Relaxed structures: Nb11W

Films of Nb11W with (001) faces were cut to different thicknesses. Each has the bulk's composition, and bare surfaces. The in-plane lattice was held at the bulk's, and all atoms relaxed.

The (001) surface of Nb11W (Immm), 4.9 Å film, relaxed in r2SCAN:
12
Lattice="4.6426 0 0 0 9.3024 0 0 0 16.2726" pbc="T T F"
Nb 0 0 6.691
Nb 2.321 2.255 6.699
Nb 0 4.651 6.715
Nb 2.321 7.047 6.699
W 2.321 0 8.136
Nb 0 2.305 8.136
Nb 2.321 4.651 8.136
Nb 0 6.997 8.136
Nb 0 0 9.582
Nb 2.321 2.255 9.573
Nb 0 4.651 9.557
Nb 2.321 7.047 9.573

The (001) surface of Nb11W (Immm), 4.9 Å film, relaxed in PBEsol:
12
Lattice="4.6119 0 0 0 9.209 0 0 0 16.2726" pbc="T T F"
Nb 0 0 6.695
Nb 2.306 2.244 6.702
Nb 0 4.604 6.715
Nb 2.306 6.965 6.702
W 2.306 0 8.136
Nb 0 2.285 8.136
Nb 2.306 4.604 8.136
Nb 0 6.924 8.136
Nb 0 0 9.578
Nb 2.306 2.244 9.571
Nb 0 4.604 9.558
Nb 2.306 6.965 9.571

The (001) surface of Nb11W (Immm), 9.8 Å film, relaxed in r2SCAN:
24
Lattice="4.6426 0 0 0 9.3024 0 0 0 21.1684" pbc="T T F"
Nb 0 0 6.648
Nb 2.321 2.203 6.634
Nb 0 4.651 6.629
Nb 2.321 7.099 6.634
Nb 2.321 4.651 8.045
W 2.321 0 8.143
Nb 0 2.312 8.084
Nb 0 6.99 8.084
Nb 0 0 9.736
Nb 2.321 2.298 9.702
Nb 0 4.651 9.677
Nb 2.321 7.005 9.702
Nb 2.321 4.651 11.433
Nb 2.321 0 11.491
Nb 0 2.354 11.466
Nb 0 6.949 11.466
W 0 4.651 13.026
Nb 0 0 13.124
Nb 2.321 2.339 13.085
Nb 2.321 6.964 13.085
Nb 2.321 0 14.539
Nb 0 2.448 14.534
Nb 2.321 4.651 14.52
Nb 0 6.854 14.534

The (001) surface of Nb11W (Immm), 9.8 Å film, relaxed in PBEsol:
24
Lattice="4.6119 0 0 0 9.209 0 0 0 21.1684" pbc="T T F"
Nb 0 0 6.664
Nb 2.306 2.177 6.656
Nb 0 4.604 6.656
Nb 2.306 7.032 6.656
Nb 0 2.29 8.109
Nb 2.306 4.604 8.069
Nb 0 6.919 8.109
W 2.306 0 8.166
Nb 0 0 9.742
Nb 2.306 2.278 9.711
Nb 0 4.604 9.691
Nb 2.306 6.931 9.711
Nb 2.306 4.604 11.427
Nb 2.306 0 11.478
Nb 0 2.327 11.457
Nb 0 6.882 11.457
W 0 4.604 13.002
Nb 0 0 13.099
Nb 2.306 2.314 13.059
Nb 2.306 6.895 13.059
Nb 2.306 0 14.513
Nb 0 2.428 14.512
Nb 2.306 4.604 14.504
Nb 0 6.781 14.512

The (001) surface of Nb11W (Immm), 14.7 Å film, relaxed in r2SCAN:
36
Lattice="4.6426 0 0 0 9.3024 0 0 0 26.0642" pbc="T T F"
Nb 0 0 6.635
Nb 2.321 2.229 6.613
Nb 0 4.651 6.599
Nb 2.321 7.073 6.613
Nb 2.321 4.651 8.03
W 2.321 0 8.098
Nb 0 2.322 8.056
Nb 0 6.981 8.056
Nb 0 0 9.71
Nb 2.321 2.302 9.689
Nb 0 4.651 9.675
Nb 2.321 7 9.689
Nb 2.321 0 11.409
Nb 0 2.375 11.423
Nb 2.321 4.651 11.433
Nb 0 6.928 11.423
Nb 0 0 13.032
Nb 2.321 2.325 13.032
W 0 4.651 13.032
Nb 2.321 6.977 13.032
Nb 0 2.375 14.641
Nb 2.321 4.651 14.631
Nb 0 6.928 14.641
Nb 2.321 0 14.656
Nb 0 0 16.354
Nb 2.321 2.302 16.375
Nb 0 4.651 16.389
Nb 2.321 7 16.375
W 2.321 0 17.966
Nb 0 2.322 18.008
Nb 2.321 4.651 18.035
Nb 0 6.981 18.008
Nb 0 0 19.429
Nb 2.321 2.229 19.451
Nb 0 4.651 19.465
Nb 2.321 7.073 19.451

The (001) surface of Nb11W (Immm), 14.7 Å film, relaxed in PBEsol:
36
Lattice="4.6119 0 0 0 9.209 0 0 0 26.0642" pbc="T T F"
Nb 0 4.604 6.649
Nb 0 0 6.675
Nb 2.306 2.209 6.658
Nb 2.306 7 6.658
W 2.306 0 8.144
Nb 0 2.299 8.104
Nb 2.306 4.604 8.078
Nb 0 6.91 8.104
Nb 0 0 9.74
Nb 2.306 2.281 9.722
Nb 0 4.604 9.711
Nb 2.306 6.928 9.722
Nb 2.306 0 11.421
Nb 0 2.341 11.436
Nb 2.306 4.604 11.445
Nb 0 6.868 11.436
Nb 0 0 13.032
Nb 2.306 2.305 13.032
W 0 4.604 13.032
Nb 2.306 6.904 13.032
Nb 2.306 0 14.643
Nb 0 2.341 14.628
Nb 2.306 4.604 14.619
Nb 0 6.868 14.628
Nb 0 0 16.324
Nb 2.306 2.281 16.342
Nb 2.306 6.928 16.342
Nb 0 4.604 16.353
W 2.306 0 17.92
Nb 0 2.299 17.96
Nb 2.306 4.604 17.987
Nb 0 6.91 17.96
Nb 0 0 19.39
Nb 2.306 2.209 19.406
Nb 0 4.604 19.416
Nb 2.306 7 19.406
